Relaxed surfaces of Sr3BeO4 (Pnma)

Miller indices refer to the conventional cell with roughly a = 11.5 Å, b = 5.2 Å, c = 15.7 Å. A slab's termination, or an adsorbate's site, needn't be the most stable one. Unless it was free, the lattice is the bulk crystal's, which may come from another functional.

A (001) slab (8 Be, 32 O and 24 Sr atoms), relaxed in r2SCAN+rVV10:
64
Lattice="5.1868 0 0 0 11.5155 0 0 0 31.0907" pbc="T T F"
O 0.008 8.664 8.208
O 2.585 8.664 8.208
Be 1.297 9.469 8.215
Be 3.89 7.896 8.339
Sr 1.297 6.558 8.813
O 3.89 6.446 8.895
O 1.297 10.883 8.855
Sr 3.89 10.729 8.988
Sr 3.89 4.051 9.325
O 1.297 4.132 9.39
Sr 1.297 1.669 9.649
O 3.89 1.624 9.769
Sr 1.297 9.554 11.029
O 3.89 9.584 11.166
O 1.297 7.049 11.325
Sr 3.89 7.061 11.355
O 3.89 4.44 11.831
Sr 1.297 4.466 11.857
O 1.297 1.939 12.045
Sr 3.89 1.947 12.203
O 1.297 9.976 13.336
Sr 3.89 9.837 13.566
O 3.89 7.342 13.894
Sr 1.297 7.561 13.857
Sr 1.297 0.736 14.181
Sr 3.89 4.922 14.351
O 1.297 5.119 14.419
O 3.89 0.58 14.531
Be 1.297 3.677 15.014
O 0.002 2.866 15.192
O 2.591 2.866 15.192
Be 3.89 1.936 15.489
Be 3.89 7.694 15.602
O 0.002 8.624 15.899
O 2.591 8.624 15.899
Be 1.297 9.435 16.077
O 3.89 6.337 16.559
Sr 3.89 10.68 16.739
O 1.297 10.876 16.672
Sr 1.297 6.494 16.909
O 3.89 1.585 17.197
Sr 1.297 1.803 17.234
Sr 3.89 4.079 17.525
O 1.297 4.218 17.755
Sr 3.89 7.705 18.887
O 1.297 7.697 19.046
Sr 1.297 10.224 19.234
O 3.89 10.198 19.26
Sr 3.89 1.303 19.736
O 1.297 1.292 19.766
O 3.89 3.826 19.924
Sr 1.297 3.797 20.061
O 3.89 7.381 21.322
Sr 1.297 7.426 21.442
O 1.297 9.89 21.7
Sr 3.89 9.809 21.766
Sr 3.89 4.971 22.103
O 3.89 0.688 22.196
O 1.297 5.125 22.236
Sr 1.297 0.8 22.278
Be 3.89 2.138 22.752
O 0.008 2.906 22.883
O 2.585 2.906 22.883
Be 1.297 3.711 22.875

A (001) slab (8 Be, 32 O and 24 Sr atoms), relaxed in r2SCAN+rVV10 with the first 25 atoms held:
64
Lattice="5.1868 0 0 0 11.5155 0 0 0 30.379" pbc="T T F"
Sr 1.297 1.646 12.228
O 3.89 1.508 12.493
Sr 1.297 9.458 13.221
O 3.89 9.447 13.459
O 1.297 7.026 13.741
Sr 3.89 6.995 13.753
Sr 1.297 4.52 14.293
O 3.89 4.489 14.306
O 1.297 2.069 14.587
Sr 3.89 2.057 14.825
O 1.297 10.007 15.554
Sr 3.89 9.869 15.819
Sr 1.297 7.629 16.238
O 3.89 7.388 16.282
Sr 1.297 0.697 16.608
Sr 3.89 4.961 16.811
O 1.297 5.137 16.827
O 3.89 0.581 16.966
Be 1.297 3.67 17.366
O 0.002 2.882 17.606
O 2.591 2.882 17.606
Be 3.89 1.968 17.942
Be 3.89 7.726 17.958
O 0.002 8.639 18.294
O 2.591 8.639 18.294
O 3.89 7.257 7.759
Sr 1.297 7.415 8.026
Sr 3.89 9.631 8.349
O 1.297 9.88 8.421
Sr 3.89 5.09 8.817
Sr 1.297 0.788 8.928
O 3.89 0.548 9.091
O 1.297 5.25 9.175
Be 3.89 2.043 9.522
O 2.608 2.875 9.724
O 5.173 2.875 9.724
Be 1.297 3.795 10.016
Be 1.297 9.558 10.077
O 2.595 8.625 10.402
O 5.185 8.625 10.402
Be 3.89 7.83 10.627
O 1.297 10.948 11.047
O 3.89 6.358 11.164
Sr 1.297 6.54 11.265
Sr 3.89 10.827 11.418
Sr 3.89 3.861 11.804
O 1.297 4.109 11.772
Be 1.297 9.414 18.563
O 3.89 6.36 18.968
Sr 3.89 10.718 19.065
O 1.297 10.871 19.117
Sr 1.297 6.463 19.316
O 3.89 1.622 19.615
Sr 1.297 1.847 19.652
Sr 3.89 4.09 20.081
O 1.297 4.235 20.344
Sr 3.89 7.884 21.089
O 1.297 7.865 21.286
O 3.89 10.24 21.49
Sr 1.297 10.263 21.608
Sr 3.89 1.192 22.107
O 1.297 1.275 22.065
O 3.89 3.575 22.413
Sr 1.297 3.693 22.604
